Relaxed structures from a DFT study of the Σ11 (77-1)/(-5-57)[1-10] asymmetric tilt grain boundary in fcc Ag

They can include metastable forms and reference structures, such as a clean host or a free molecule. Learned potentials proposed many of the starting structures, and made any amorphous part.

One form of the boundary (Ag64), relaxed in r2SCAN:
64
Lattice="2.9027 0 0 -1.4514 14.4408 0.0016 1.4514 2.6742 26.9545" pbc="T T T"
Ag 1.451 0 0
Ag 1.451 4.025 0.27
Ag 1.451 8.205 0.89
Ag 1.451 12.285 1.374
Ag 0 1.862 1.593
Ag 0 5.965 1.909
Ag 0 10.101 2.631
Ag 0 14.194 2.921
Ag 1.451 3.738 3.141
Ag 1.451 7.903 3.735
Ag 1.451 11.85 4.394
Ag 2.903 1.803 4.64
Ag 0 5.604 4.635
Ag 0 13.951 5.642
Ag 0 9.605 5.665
Ag 1.451 7.153 6.535
Ag 0 4.576 7.11
Ag 1.451 2.124 7.169
Ag 0 11.738 7.591
Ag 1.451 14.184 7.98
Ag 1.451 9.352 8.318
Ag 0 6.878 9.003
Ag 1.451 4.417 9.498
Ag 2.903 1.974 9.751
Ag 1.451 11.451 10.288
Ag 0 13.918 10.314
Ag 0 8.995 10.901
Ag 1.451 6.525 11.514
Ag 2.903 4.055 11.901
Ag 1.451 1.571 12.25
Ag 1.451 13.485 12.661
Ag 0 11.02 12.893
Ag 1.451 8.559 13.477
Ag 2.903 6.098 14.061
Ag 1.451 3.633 14.293
Ag 1.451 15.547 14.704
Ag 0 13.063 15.053
Ag 1.451 10.593 15.44
Ag 2.903 8.123 16.053
Ag 2.903 3.2 16.641
Ag 1.451 5.667 16.666
Ag 0 15.144 17.203
Ag 1.451 12.701 17.456
Ag 2.903 10.24 17.951
Ag 1.451 7.766 18.636
Ag 1.451 2.934 18.974
Ag 2.903 5.38 19.363
Ag 2.903 12.542 19.845
Ag 1.451 14.994 19.785
Ag 1.451 9.965 20.419
Ag 2.903 3.167 21.312
Ag 2.903 7.513 21.29
Ag 2.903 11.514 22.319
Ag 0 15.315 22.314
Ag 1.451 5.268 22.56
Ag 1.451 9.215 23.219
Ag 1.451 13.38 23.813
Ag 2.903 2.924 24.033
Ag 2.903 7.017 24.323
Ag 2.903 11.153 25.045
Ag 2.903 15.256 25.362
Ag 1.451 4.833 25.58
Ag 1.451 8.913 26.064
Ag 1.451 13.093 26.685
